Relaxed point defects in Ga3Te2Se (Cmcm)

Each is one defect in a periodic cell, named by the atoms that it adds and removes. Nearby atoms may have rearranged, and its site needn't be the most stable one. Unless it was free, the lattice is the bulk crystal's, which may come from another functional.

One Ga vacancy (Ga35Se12Te24, charge -1), loosely relaxed in r2SCAN+rVV10:
71
Lattice="5.9531 10.3089 0 5.9531 -10.3089 0 0 0 -16.6532" pbc="T T T"
Se 5.937 -7.883 -15.081
Te 3.909 -4.43 -14.986
Te 7.964 -4.435 -14.987
Te 4.02 2.289 -14.984
Te 7.867 2.273 -14.97
Se 5.932 -1.133 -14.864
Se 5.937 5.81 -14.851
Te 1.688 -0.911 -14.317
Te 10.169 -0.933 -14.304
Ga 4.101 -6.891 -13.923
Ga 7.78 -6.893 -13.934
Ga 5.937 -3.304 -13.698
Ga 5.945 3.608 -13.715
Ga 4.109 -0.029 -13.624
Ga 7.753 -0.04 -13.613
Ga 4.063 6.825 -13.591
Ga 7.814 6.845 -13.602
Ga 5.941 10.013 -12.004
Ga 1.895 3.281 -11.514
Ga 9.986 3.297 -11.502
Ga 5.947 -3.366 -11.26
Ga 5.947 3.497 -11.278
Ga 4.106 -0.139 -11.197
Ga 7.77 -0.147 -11.189
Ga 4.028 6.654 -11.17
Ga 7.859 6.662 -11.182
Se 5.937 -8.391 -10.722
Te 1.887 -1.212 -10.133
Te 9.986 -1.216 -10.128
Te 3.927 2.263 -10.064
Te 7.957 2.251 -10.062
Te 7.844 -4.766 -10.027
Te 4.039 -4.748 -10.027
Se 5.932 -1.245 -9.964
Se 5.947 5.618 -10.007
Te 3.976 -2.267 -6.631
Te 7.947 -2.275 -6.631
Te 1.967 1.173 -6.635
Se 5.962 1.167 -6.568
Te 9.958 1.181 -6.641
Te 3.98 4.6 -6.597
Te 7.945 4.6 -6.596
Se 5.964 8.034 -6.553
Se 5.964 -5.712 -6.51
Ga 5.957 -3.519 -5.365
Ga 4.071 0.093 -5.392
Ga 7.855 0.094 -5.399
Ga 5.962 3.331 -5.365
Ga 4.082 6.96 -5.367
Ga 7.841 6.961 -5.361
Ga 5.959 10.205 -5.369
Ga 4.078 -6.797 -5.341
Ga 7.844 -6.799 -5.339
Ga 4.073 0.092 -2.96
Ga 7.865 0.097 -2.966
Ga 4.081 -6.786 -2.91
Ga 7.848 -6.793 -2.906
Ga 5.966 -3.512 -2.934
Ga 5.966 3.335 -2.94
Ga 4.085 6.969 -2.935
Ga 7.846 6.968 -2.928
Ga 5.966 10.213 -2.939
Se 5.967 -5.684 -1.753
Se 5.97 1.155 -1.787
Te 3.982 -2.24 -1.68
Te 7.955 -2.243 -1.688
Te 1.992 1.151 -1.671
Te 9.947 1.162 -1.676
Te 4.002 4.616 -1.683
Te 7.932 4.609 -1.676
Se 5.965 8.046 -1.744

One Ga vacancy (Ga35Se12Te24, charge -3), relaxed in r2SCAN+rVV10:
71
Lattice="5.9531 10.3089 0 5.9531 -10.3089 0 0 0 -16.6532" pbc="T T T"
Se 5.955 -7.999 -14.963
Te 3.943 -4.587 -14.898
Te 7.928 -4.595 -14.897
Se 5.936 -1.15 -14.876
Te 3.955 2.272 -14.886
Te 7.948 2.257 -14.876
Se 5.939 5.706 -14.863
Te 1.799 -1.074 -14.774
Te 10.04 -1.112 -14.818
Ga 4.186 -6.992 -13.709
Ga 7.722 -6.988 -13.709
Ga 5.936 -3.312 -13.7
Ga 7.881 -0.155 -13.697
Ga 4.001 -0.145 -13.705
Ga 5.952 3.54 -13.685
Ga 4.064 6.847 -13.695
Ga 7.81 6.863 -13.699
Ga 5.859 -10.084 -12.377
Ga 4.184 -6.986 -11.254
Ga 7.727 -6.988 -11.256
Ga 5.937 -3.316 -11.259
Ga 7.88 -0.156 -11.257
Ga 4 -0.142 -11.267
Ga 5.952 3.546 -11.26
Ga 4.064 6.837 -11.258
Ga 7.811 6.855 -11.267
Te 1.806 -1.086 -10.169
Te 3.942 -4.59 -10.055
Te 7.924 -4.605 -10.052
Se 5.93 -1.149 -10.085
Te 10.026 -1.129 -10.11
Te 3.954 2.267 -10.07
Te 7.952 2.258 -10.079
Se 5.944 5.713 -10.081
Se 5.957 -8.004 -9.998
Te 3.987 -2.278 -6.642
Te 7.926 -2.284 -6.646
Te 1.975 1.151 -6.639
Te 9.947 1.15 -6.641
Te 3.989 4.59 -6.612
Te 7.936 4.588 -6.619
Se 5.956 -5.725 -6.545
Se 5.964 1.14 -6.529
Se 5.958 8.019 -6.535
Ga 4.078 -6.815 -5.368
Ga 7.837 -6.81 -5.368
Ga 5.958 -3.547 -5.361
Ga 4.058 0.065 -5.368
Ga 7.864 0.058 -5.367
Ga 5.963 3.319 -5.361
Ga 7.855 6.949 -5.368
Ga 4.057 6.952 -5.368
Ga 5.959 10.199 -5.362
Ga 4.091 -6.818 -2.929
Ga 7.845 -6.817 -2.929
Ga 5.973 -3.544 -2.931
Ga 4.068 0.06 -2.93
Ga 7.873 0.055 -2.927
Ga 5.971 3.318 -2.935
Ga 7.865 6.947 -2.93
Ga 4.071 6.951 -2.931
Ga 5.97 10.197 -2.926
Se 5.97 -5.724 -1.752
Se 5.971 1.139 -1.768
Se 5.971 8.015 -1.757
Te 3.996 -2.28 -1.651
Te 1.991 1.145 -1.651
Te 9.955 1.149 -1.651
Te 3.995 4.59 -1.687
Te 7.948 4.584 -1.678
Te 7.946 -2.286 -1.643

One Ga vacancy (Ga35Se12Te24, charge -2, atomic moments summing to 0.7 μB), loosely relaxed in r2SCAN+rVV10:
71
Lattice="5.9531 10.3089 0 5.9531 -10.3089 0 0 0 -16.6532" pbc="T T T"
Te 3.966 -4.562 -14.973
Te 7.894 -4.577 -14.975
Se 5.928 -1.163 -14.901
Te 3.965 2.271 -14.923
Te 7.92 2.266 -14.912
Se 5.943 5.713 -14.871
Te 1.801 -1.082 -14.672
Te 10.048 -1.108 -14.691
Se 5.948 -8.125 -14.615
Ga 4.079 -6.908 -13.701
Ga 7.811 -6.913 -13.698
Ga 5.935 -3.315 -13.702
Ga 4.049 -0.111 -13.694
Ga 7.818 -0.119 -13.698
Ga 5.943 3.545 -13.694
Ga 4.038 6.786 -13.696
Ga 7.836 6.804 -13.689
Ga 5.926 -10.224 -12.431
Ga 4.075 -6.915 -11.273
Ga 7.814 -6.912 -11.272
Ga 5.944 -3.322 -11.254
Ga 4.056 -0.107 -11.259
Ga 7.81 -0.118 -11.263
Ga 5.951 3.541 -11.261
Ga 4.042 6.776 -11.259
Ga 7.831 6.788 -11.256
Se 5.947 -8.142 -10.363
Te 1.829 -1.103 -10.258
Te 10.023 -1.12 -10.246
Se 5.931 -1.169 -10.051
Se 5.937 5.701 -10.069
Te 3.974 -4.577 -9.988
Te 7.902 -4.584 -9.975
Te 3.966 2.28 -10.037
Te 7.927 2.262 -10.037
Te 3.981 -2.268 -6.629
Te 7.939 -2.275 -6.629
Te 1.972 1.148 -6.638
Te 9.954 1.155 -6.64
Te 3.99 4.597 -6.606
Te 7.936 4.589 -6.611
Se 5.964 8.022 -6.552
Se 5.966 -5.725 -6.526
Se 5.965 1.15 -6.54
Ga 4.077 -6.814 -5.363
Ga 7.849 -6.817 -5.36
Ga 5.957 -3.537 -5.361
Ga 4.067 0.079 -5.368
Ga 7.859 0.077 -5.371
Ga 5.962 3.32 -5.36
Ga 7.847 6.95 -5.366
Ga 4.075 6.956 -5.367
Ga 5.96 10.192 -5.363
Ga 4.083 -6.819 -2.927
Ga 7.851 -6.819 -2.924
Ga 5.968 -3.536 -2.927
Ga 4.072 0.075 -2.93
Ga 7.867 0.075 -2.931
Ga 5.973 3.319 -2.932
Ga 4.08 6.951 -2.931
Ga 7.854 6.95 -2.929
Ga 5.97 10.195 -2.927
Se 5.967 -5.723 -1.761
Se 5.97 1.145 -1.758
Te 3.988 -2.269 -1.66
Te 7.951 -2.274 -1.662
Te 3.999 4.59 -1.687
Te 7.947 4.59 -1.679
Se 5.969 8.02 -1.745
Te 1.985 1.146 -1.645
Te 9.959 1.149 -1.65

One Te vacancy (Ga36Se12Te23, charge +2), relaxed in r2SCAN+rVV10:
71
Lattice="5.9531 10.3089 0 5.9531 -10.3089 0 0 0 -16.6532" pbc="T T T"
Te 3.962 -4.59 -14.987
Te 7.957 -4.645 -15.013
Te 9.92 -1.166 -14.957
Te 1.959 -1.108 -15.024
Te 7.851 2.25 -15.044
Se 5.926 -8.026 -14.919
Se 5.956 -1.16 -14.939
Se 5.929 5.736 -14.936
Ga 5.93 -10.192 -13.681
Ga 5.957 -3.358 -13.718
Ga 7.828 -0.079 -13.694
Ga 9.953 3.368 -13.723
Ga 4.054 6.797 -13.676
Ga 7.838 6.825 -13.721
Ga 4.064 -0.533 -13.585
Ga 6.332 3.776 -13.587
Ga 7.423 -6.734 -13.539
Ga 5.946 -10.206 -11.257
Ga 4.032 -6.957 -11.27
Ga 5.966 -3.335 -11.272
Ga 7.841 -0.076 -11.262
Ga 7.825 6.824 -11.27
Ga 4.069 -0.115 -11.18
Ga 5.983 3.565 -11.188
Ga 4.058 6.793 -11.244
Ga 7.79 -6.946 -11.14
Se 5.895 -8.04 -10.063
Te 3.968 -4.591 -10.056
Se 5.974 -1.172 -10.076
Te 3.985 2.275 -10.067
Se 5.955 5.739 -10.074
Te 7.919 -4.585 -9.973
Te 1.952 -1.157 -9.979
Te 9.929 -1.161 -10.011
Te 7.925 2.259 -9.979
Se 5.965 -5.72 -6.592
Te 3.997 -2.275 -6.64
Te 7.942 -2.284 -6.633
Se 5.97 1.146 -6.583
Te 1.99 1.153 -6.64
Te 9.947 1.162 -6.637
Te 4.001 4.592 -6.641
Te 7.941 4.597 -6.64
Se 5.967 8.027 -6.581
Ga 4.086 -6.791 -5.403
Ga 7.844 -6.793 -5.412
Ga 5.964 -3.557 -5.4
Ga 4.09 0.076 -5.396
Ga 7.849 0.076 -5.394
Ga 5.973 3.312 -5.401
Ga 4.09 6.947 -5.4
Ga 7.847 6.955 -5.4
Ga 5.964 10.194 -5.396
Ga 4.088 -6.789 -2.972
Ga 7.846 -6.789 -2.98
Ga 5.97 -3.561 -2.977
Ga 4.089 0.077 -2.964
Ga 7.841 0.083 -2.955
Ga 5.977 3.311 -2.977
Ga 4.092 6.936 -2.969
Ga 7.844 6.957 -2.968
Ga 5.979 10.197 -2.966
Se 5.971 -5.723 -1.785
Se 5.961 1.156 -1.768
Se 5.965 8.026 -1.784
Te 4.002 -2.28 -1.736
Te 7.946 -2.286 -1.737
Te 2.003 1.173 -1.721
Te 9.955 1.164 -1.732
Te 4.004 4.577 -1.731
Te 7.942 4.597 -1.735

One Te vacancy (Ga36Se12Te23, charge -2), relaxed in r2SCAN+rVV10:
71
Lattice="5.9531 10.3089 0 5.9531 -10.3089 0 0 0 -16.6532" pbc="T T T"
Te 3.988 -4.632 -14.982
Te 9.954 -1.297 -14.965
Se 5.892 -8.085 -14.869
Te 7.965 -4.841 -14.896
Se 5.939 -1.152 -14.918
Te 2.104 -1.078 -14.911
Te 7.977 2.221 -14.939
Se 5.913 5.487 -14.845
Ga 5.999 -3.302 -13.839
Ga 7.828 -0.186 -13.811
Ga 0.014 0.009 -13.775
Ga 7.8 6.802 -13.838
Ga 4.075 -6.964 -13.699
Ga 3.939 1.493 -13.701
Ga 1.967 3.011 -13.702
Ga 5.84 3.151 -13.704
Ga 4.074 6.647 -13.715
Ga 4.037 0.223 -11.555
Ga 5.947 -3.276 -11.408
Ga 7.848 -0.063 -11.38
Ga 7.83 6.832 -11.399
Ga 5.914 -10.18 -11.343
Ga 4.068 -6.934 -11.27
Ga 7.797 -6.911 -11.267
Ga 5.946 3.559 -11.275
Ga 4.069 6.776 -11.279
Se 5.845 -1.045 -10.33
Te 2.051 -1.082 -10.229
Se 5.906 -8.045 -10.068
Te 3.977 -4.536 -10.103
Te 9.917 -1.16 -10.063
Se 6.001 5.772 -10.111
Te 7.868 -4.518 -10.031
Te 7.939 2.259 -10.03
Te 3.959 2.391 -9.883
Te 3.987 -2.282 -6.612
Te 7.927 -2.287 -6.594
Te 1.979 1.13 -6.611
Te 9.943 1.125 -6.574
Te 3.985 4.593 -6.617
Te 7.932 4.572 -6.62
Se 5.953 -5.738 -6.541
Se 5.964 1.125 -6.519
Se 5.961 8.015 -6.51
Ga 4.069 -6.819 -5.355
Ga 7.842 -6.816 -5.37
Ga 5.952 -3.563 -5.353
Ga 5.953 3.309 -5.361
Ga 7.849 6.926 -5.351
Ga 4.07 0.062 -5.334
Ga 7.837 0.055 -5.315
Ga 4.07 6.93 -5.333
Ga 5.979 10.181 -5.313
Ga 4.082 -6.831 -2.927
Ga 7.858 -6.831 -2.935
Ga 5.967 -3.565 -2.928
Ga 7.847 0.042 -2.878
Ga 4.078 0.052 -2.898
Ga 5.968 3.301 -2.937
Ga 4.078 6.939 -2.901
Ga 7.853 6.926 -2.919
Ga 5.982 10.167 -2.883
Se 5.972 -5.749 -1.765
Te 3.996 -2.305 -1.657
Se 5.96 1.142 -1.72
Te 9.958 1.133 -1.652
Te 4 4.564 -1.681
Te 7.942 4.563 -1.679
Se 5.978 7.99 -1.716
Te 7.934 -2.32 -1.634
Te 2 1.145 -1.63

One Te vacancy (Ga36Se12Te23, charge -1, atomic moments summing to 0.6 μB), relaxed in r2SCAN+rVV10:
71
Lattice="5.9531 10.3089 0 5.9531 -10.3089 0 0 0 -16.6532" pbc="T T T"
Te 3.986 -4.598 -15.022
Te 9.934 -1.257 -15.027
Te 7.936 2.246 -14.955
Se 5.94 -8.053 -14.862
Te 7.954 -4.789 -14.888
Te 2.08 -1.007 -14.905
Se 5.835 -1.001 -14.849
Se 5.898 5.512 -14.849
Ga 5.932 -3.259 -13.805
Ga 7.852 -0.135 -13.796
Ga 11.862 0.059 -13.772
Ga 4.008 0.894 -13.771
Ga 4.067 6.706 -13.751
Ga 7.834 6.786 -13.803
Ga 4.071 -6.94 -13.728
Ga 2.108 2.992 -13.727
Ga 5.746 3.155 -13.724
Ga 5.932 -3.304 -11.377
Ga 7.861 -0.09 -11.36
Ga 4.055 0.122 -11.403
Ga 7.835 6.808 -11.367
Ga 5.903 -10.221 -11.34
Ga 4.07 -6.945 -11.301
Ga 1.936 3.302 -11.258
Ga 5.882 3.49 -11.272
Ga 4.071 6.79 -11.324
Te 2 -1.127 -10.158
Se 5.901 -1.107 -10.246
Se 5.971 5.719 -10.168
Se 5.931 -8.054 -10.128
Te 3.97 -4.575 -10.09
Te 7.894 -4.582 -10.106
Te 7.934 2.258 -10.072
Te 9.915 -1.187 -10.045
Te 3.976 2.326 -9.821
Te 3.99 -2.274 -6.609
Te 7.938 -2.283 -6.587
Te 1.967 1.146 -6.594
Te 9.944 1.15 -6.587
Te 3.994 4.619 -6.593
Te 7.938 4.597 -6.615
Se 5.958 -5.719 -6.546
Se 5.977 1.142 -6.522
Se 5.96 8.031 -6.519
Ga 4.076 -6.798 -5.361
Ga 7.844 -6.792 -5.368
Ga 5.957 -3.552 -5.351
Ga 4.077 0.076 -5.355
Ga 5.966 3.323 -5.36
Ga 7.847 6.95 -5.355
Ga 7.848 0.067 -5.322
Ga 4.082 6.957 -5.318
Ga 5.962 10.192 -5.32
Ga 4.083 -6.804 -2.929
Ga 7.856 -6.795 -2.935
Ga 5.963 -3.555 -2.925
Ga 4.08 0.073 -2.922
Ga 7.842 0.069 -2.882
Ga 5.969 3.319 -2.935
Ga 4.078 6.95 -2.882
Ga 7.856 6.946 -2.922
Ga 5.98 10.196 -2.891
Se 5.969 -5.729 -1.753
Te 3.998 -2.279 -1.669
Te 2.01 1.177 -1.654
Se 5.95 1.161 -1.726
Te 9.955 1.159 -1.661
Te 4.002 4.574 -1.667
Te 7.942 4.588 -1.683
Se 5.983 8.016 -1.722
Te 7.921 -2.294 -1.64

One Se vacancy (Ga36Se11Te24, charge -2), loosely relaxed in r2SCAN+rVV10:
71
Lattice="5.9531 10.3089 0 5.9531 -10.3089 0 0 0 -16.6532" pbc="T T T"
Te 3.997 -4.799 -14.889
Te 7.888 -4.819 -14.883
Se 5.942 -1.307 -14.904
Te 1.888 -1.081 -14.908
Te 9.986 -1.072 -14.921
Te 4.075 2.24 -14.931
Te 7.821 2.233 -14.935
Se 5.947 5.701 -14.895
Ga 5.966 -9.215 -13.839
Ga 4.084 -0.151 -13.773
Ga 7.799 -0.147 -13.77
Ga 10.146 2.929 -13.788
Ga 4.043 6.806 -13.775
Ga 7.856 6.806 -13.773
Ga 5.944 -3.476 -13.7
Ga 1.784 2.908 -13.738
Ga 5.956 3.556 -13.655
Ga 5.938 -9.975 -11.469
Ga 4.064 -6.955 -11.327
Ga 7.835 -6.958 -11.293
Ga 5.948 -3.359 -11.27
Ga 4.086 -0.07 -11.328
Ga 7.787 -0.082 -11.327
Ga 4.077 6.828 -11.332
Ga 7.825 6.828 -11.331
Ga 5.947 3.559 -11.234
Te 1.907 -1.086 -10.162
Te 9.969 -1.087 -10.161
Se 5.934 -1.178 -10.109
Se 5.947 5.758 -10.103
Se 5.944 -7.939 -9.982
Te 3.932 -4.566 -10.032
Te 7.969 -4.565 -10.032
Te 7.899 2.247 -10.015
Te 4.001 2.254 -9.998
Se 5.959 -5.706 -6.55
Te 3.973 -2.257 -6.627
Te 7.938 -2.265 -6.628
Te 1.982 1.156 -6.615
Te 9.937 1.161 -6.619
Te 3.99 4.604 -6.619
Te 7.922 4.601 -6.619
Se 5.953 1.145 -6.517
Se 5.961 8.042 -6.539
Ga 4.071 -6.791 -5.38
Ga 7.842 -6.792 -5.377
Ga 5.954 -3.527 -5.373
Ga 5.955 3.325 -5.358
Ga 4.072 6.96 -5.369
Ga 7.843 6.958 -5.364
Ga 5.957 10.214 -5.352
Ga 4.062 0.075 -5.334
Ga 7.85 0.075 -5.349
Ga 4.074 -6.789 -2.946
Ga 7.847 -6.792 -2.941
Ga 5.963 -3.523 -2.941
Ga 4.065 0.068 -2.898
Ga 7.854 0.066 -2.914
Ga 5.964 3.327 -2.934
Ga 4.07 6.958 -2.934
Ga 7.855 6.955 -2.927
Ga 5.959 10.206 -2.921
Se 5.961 -5.71 -1.777
Se 5.967 1.152 -1.755
Se 5.963 8.025 -1.755
Te 1.967 1.177 -1.651
Te 9.949 1.182 -1.663
Te 3.992 4.603 -1.691
Te 7.937 4.595 -1.682
Te 3.992 -2.285 -1.647
Te 7.939 -2.285 -1.65

One Se vacancy (Ga36Se11Te24, charge -1, atomic moments summing to 0.6 μB), relaxed in r2SCAN+rVV10:
71
Lattice="5.9531 10.3089 0 5.9531 -10.3089 0 0 0 -16.6532" pbc="T T T"
Te 3.996 -4.758 -14.902
Te 7.875 -4.771 -14.903
Se 5.942 -1.248 -14.941
Te 1.877 -1.051 -14.901
Te 10.004 -1.029 -14.917
Te 4 2.266 -14.936
Te 7.886 2.262 -14.926
Se 5.941 5.72 -14.926
Ga 5.955 -9.411 -13.785
Ga 4.088 -0.117 -13.772
Ga 7.796 -0.117 -13.767
Ga 4.062 6.819 -13.771
Ga 7.827 6.815 -13.767
Ga 4.232 -7.281 -13.728
Ga 7.665 -7.301 -13.725
Ga 5.935 -3.408 -13.728
Ga 5.944 3.565 -13.701
Ga 5.942 -10.059 -11.392
Ga 4.104 -6.992 -11.26
Ga 7.795 -6.997 -11.266
Ga 5.95 -3.333 -11.304
Ga 4.089 -0.09 -11.331
Ga 7.797 -0.098 -11.328
Ga 5.946 3.56 -11.278
Ga 4.078 6.808 -11.332
Ga 7.816 6.81 -11.331
Te 3.951 -4.583 -10.074
Te 7.944 -4.593 -10.078
Se 5.94 -1.175 -10.105
Te 1.938 -1.124 -10.128
Te 9.949 -1.125 -10.127
Se 5.945 5.738 -10.113
Te 7.9 2.249 -10.049
Te 3.992 2.256 -10.043
Se 5.949 -7.997 -9.946
Te 3.986 -2.267 -6.615
Te 7.932 -2.271 -6.614
Te 1.987 1.155 -6.608
Te 9.939 1.159 -6.607
Te 3.989 4.603 -6.62
Te 7.927 4.599 -6.619
Se 5.962 -5.705 -6.547
Se 5.957 1.145 -6.529
Se 5.963 8.036 -6.547
Ga 4.076 -6.788 -5.377
Ga 7.843 -6.791 -5.374
Ga 5.957 -3.537 -5.353
Ga 5.957 3.324 -5.364
Ga 4.076 6.958 -5.37
Ga 7.843 6.956 -5.367
Ga 5.961 10.202 -5.354
Ga 4.07 0.075 -5.341
Ga 7.846 0.078 -5.348
Ga 4.078 -6.787 -2.945
Ga 7.847 -6.789 -2.94
Ga 5.963 -3.532 -2.924
Ga 4.071 0.072 -2.905
Ga 7.85 0.073 -2.913
Ga 5.965 3.324 -2.938
Ga 4.078 6.955 -2.937
Ga 7.851 6.952 -2.931
Ga 5.961 10.199 -2.927
Se 5.963 -5.716 -1.764
Se 5.965 8.023 -1.753
Te 3.987 -2.28 -1.654
Te 7.947 -2.283 -1.66
Te 1.969 1.175 -1.666
Se 5.965 1.154 -1.748
Te 9.953 1.18 -1.675
Te 3.995 4.601 -1.694
Te 7.938 4.594 -1.688

One interstitial Ga atom (Ga37Se12Te24, charge +1), relaxed in r2SCAN+rVV10:
73
Lattice="5.9531 10.3089 0 5.9531 -10.3089 0 0 0 -16.6532" pbc="T T T"
Te 7.911 -4.612 -14.907
Te 1.956 -1.159 -14.895
Te 9.924 -1.153 -14.91
Te 3.968 2.274 -14.898
Se 5.946 -1.153 -14.834
Te 7.929 2.276 -14.811
Se 5.935 5.716 -14.841
Se 5.94 -8.03 -14.679
Te 3.957 -4.556 -14.739
Ga 4.055 6.797 -13.659
Ga 5.938 -10.26 -13.591
Ga 7.876 -6.928 -13.596
Ga 6.013 -3.292 -13.606
Ga 4.063 -0.085 -13.641
Ga 7.833 -0.121 -13.628
Ga 5.914 3.568 -13.626
Ga 7.746 6.833 -13.598
Ga 4.046 -6.942 -13.461
Ga 5.949 -10.218 -11.173
Ga 7.84 -6.95 -11.172
Ga 5.956 -3.322 -11.187
Ga 4.062 -0.087 -11.208
Ga 7.833 -0.083 -11.197
Ga 5.936 3.562 -11.2
Ga 4.059 6.79 -11.219
Ga 7.802 6.793 -11.173
Ga 4.064 -6.954 -11.056
Se 5.976 -8.049 -9.988
Te 7.924 -4.595 -9.956
Te 9.921 -1.175 -9.961
Se 5.947 -1.15 -10.027
Te 3.983 2.265 -9.961
Se 5.922 5.72 -10.008
Te 3.967 -4.561 -9.934
Te 1.972 -1.168 -9.947
Te 7.88 2.264 -9.937
Se 5.989 -5.699 -6.673
Te 3.989 -2.262 -6.695
Te 7.934 -2.274 -6.695
Te 9.942 1.132 -6.723
Te 1.987 1.158 -6.703
Te 3.989 4.612 -6.696
Te 7.894 4.614 -6.717
Se 5.936 1.152 -6.64
Se 5.951 8.022 -6.645
Ga 4.077 -6.787 -5.598
Ga 7.848 -6.796 -5.48
Ga 5.957 -3.538 -5.474
Ga 7.823 0.086 -5.479
Ga 5.944 3.316 -5.463
Ga 7.84 6.968 -5.471
Ga 5.97 10.19 -5.478
Ga 4.068 0.08 -5.435
Ga 4.075 6.959 -5.447
Ga 4.066 -6.803 -3.195
Ga 7.89 -6.821 -3.053
Ga 5.955 -3.492 -3.056
Ga 7.76 0.042 -3.053
Ga 6.029 10.168 -3.059
Ga 4.074 0.078 -2.997
Ga 5.923 3.305 -3.041
Ga 4.076 6.958 -3.016
Ga 7.851 7 -3.042
Se 5.956 -5.722 -1.959
Te 9.931 1.125 -1.92
Te 7.94 4.595 -1.868
Te 7.928 -2.28 -1.759
Se 5.955 1.162 -1.813
Te 3.989 4.603 -1.759
Se 5.967 8.028 -1.832
Te 3.99 -2.277 -1.748
Te 1.978 1.165 -1.748
Ga 4.175 -6.869 -0.001

One interstitial Ga atom (Ga37Se12Te24, charge +3), relaxed in r2SCAN+rVV10:
73
Lattice="5.9531 10.3089 0 5.9531 -10.3089 0 0 0 -16.6532" pbc="T T T"
Ga 5.958 -5.878 -16.348
Te 1.987 -1.146 -14.973
Te 9.906 -1.132 -14.967
Te 3.97 2.283 -14.927
Te 7.925 2.281 -14.929
Se 5.948 5.701 -14.909
Te 4.019 -4.621 -14.765
Te 7.889 -4.624 -14.761
Se 5.948 -1.151 -14.838
Se 5.944 -7.943 -14.701
Ga 5.952 -10.285 -13.698
Ga 4.066 -0.063 -13.652
Ga 5.949 3.54 -13.66
Ga 4.173 6.872 -13.7
Ga 7.725 6.862 -13.688
Ga 7.826 -0.06 -13.647
Ga 5.952 -3.235 -13.541
Ga 1.977 3.308 -13.511
Ga 9.915 3.308 -13.506
Ga 5.958 -10.172 -11.244
Ga 4.08 -0.062 -11.215
Ga 7.812 -0.055 -11.213
Ga 5.951 3.529 -11.233
Ga 4.047 6.78 -11.241
Ga 7.855 6.776 -11.235
Ga 4.032 -6.966 -11.087
Ga 7.869 -6.974 -11.093
Ga 5.945 -3.315 -11.123
Se 5.947 5.723 -10.104
Se 5.95 -8.053 -10.012
Te 7.945 -4.589 -9.954
Te 1.962 -1.167 -10.037
Te 9.94 -1.156 -10.049
Se 5.947 -1.136 -10.016
Te 3.951 -4.581 -9.931
Te 4.017 2.266 -9.92
Te 7.883 2.267 -9.916
Te 3.968 -2.253 -6.68
Te 7.939 -2.266 -6.681
Te 1.984 1.125 -6.693
Te 9.928 1.133 -6.678
Te 4.013 4.602 -6.691
Te 7.893 4.593 -6.677
Se 5.965 -5.726 -6.596
Se 5.957 1.145 -6.562
Se 5.953 8.03 -6.602
Ga 4.044 -6.806 -5.516
Ga 7.881 -6.82 -5.511
Ga 5.95 -3.528 -5.502
Ga 4.067 0.081 -5.396
Ga 7.838 0.071 -5.397
Ga 5.944 3.315 -5.395
Ga 4.071 6.949 -5.435
Ga 7.835 6.953 -5.441
Ga 5.958 10.198 -5.43
Ga 5.958 -3.369 -3.077
Ga 2.068 3.418 -3.083
Ga 9.854 3.423 -3.089
Ga 4.072 0.082 -2.959
Ga 7.836 0.074 -2.957
Ga 5.946 3.318 -2.966
Ga 4.076 6.951 -3.004
Ga 7.833 6.955 -3.009
Ga 5.957 10.193 -3.003
Se 5.955 -5.735 -2.177
Se 5.957 1.154 -1.778
Se 5.956 8.027 -1.816
Te 3.974 -2.283 -1.731
Te 7.94 -2.288 -1.719
Te 1.963 1.16 -1.719
Te 9.948 1.167 -1.732
Te 3.982 4.614 -1.709
Te 7.927 4.607 -1.732

One interstitial Ga atom (Ga37Se12Te24, charge -1), loosely relaxed in r2SCAN+rVV10:
73
Lattice="5.9531 10.3089 0 5.9531 -10.3089 0 0 0 -16.6532" pbc="T T T"
Se 5.954 -1.097 -15.069
Te 3.9 -4.571 -14.964
Te 7.904 -4.585 -14.986
Te 1.903 -1.155 -14.963
Te 9.908 -1.154 -14.997
Te 3.878 2.334 -14.995
Te 7.844 2.279 -14.981
Se 5.879 5.706 -14.852
Se 5.95 -7.954 -14.794
Ga 5.932 -3.228 -13.839
Ga 4.108 -0.057 -13.846
Ga 7.795 -0.08 -13.77
Ga 5.875 -10.169 -13.685
Ga 9.915 3.364 -13.698
Ga 5.849 3.506 -13.702
Ga 3.982 6.812 -13.71
Ga 7.766 6.812 -13.723
Ga 6.535 -5.917 -12.977
Ga 2.058 1.832 -13.011
Ga 5.903 -3.351 -11.391
Ga 3.981 -0.021 -11.393
Ga 5.906 -10.138 -11.265
Ga 4.045 -6.902 -11.271
Ga 7.772 -0.088 -11.321
Ga 5.911 3.537 -11.266
Ga 4.033 6.831 -11.272
Ga 7.778 6.821 -11.299
Ga 7.864 -6.896 -11.07
Se 5.874 -1.142 -10.181
Te 3.928 -4.546 -10.057
Te 1.93 -1.139 -10.072
Se 5.917 5.731 -10.109
Se 5.865 -8.004 -10.011
Te 7.887 -4.448 -9.951
Te 9.865 -1.143 -10.028
Te 7.883 2.254 -10.039
Te 4.021 2.238 -9.921
Se 5.979 -5.696 -6.555
Te 4.009 -2.242 -6.63
Te 7.945 -2.235 -6.608
Te 1.992 1.182 -6.611
Te 9.956 1.186 -6.621
Te 4.005 4.626 -6.631
Te 7.952 4.614 -6.623
Se 5.98 8.05 -6.561
Se 5.989 1.176 -6.541
Ga 4.099 -6.773 -5.373
Ga 7.864 -6.767 -5.375
Ga 5.976 -3.52 -5.372
Ga 4.099 0.106 -5.371
Ga 7.871 0.111 -5.351
Ga 5.972 3.351 -5.373
Ga 4.094 6.978 -5.38
Ga 7.867 6.976 -5.384
Ga 5.967 10.218 -5.37
Ga 4.11 -6.777 -2.94
Ga 7.867 -6.769 -2.939
Ga 5.984 -3.518 -2.945
Ga 4.102 0.098 -2.94
Ga 7.871 0.116 -2.926
Ga 5.977 3.349 -2.946
Ga 4.1 6.972 -2.947
Ga 7.872 6.976 -2.949
Ga 5.984 10.22 -2.943
Se 5.986 -5.69 -1.76
Se 5.977 1.182 -1.758
Se 5.986 8.044 -1.769
Te 4.011 -2.253 -1.689
Te 7.961 -2.249 -1.701
Te 2.004 1.183 -1.693
Te 9.976 1.188 -1.675
Te 4.011 4.623 -1.694
Te 7.958 4.618 -1.707
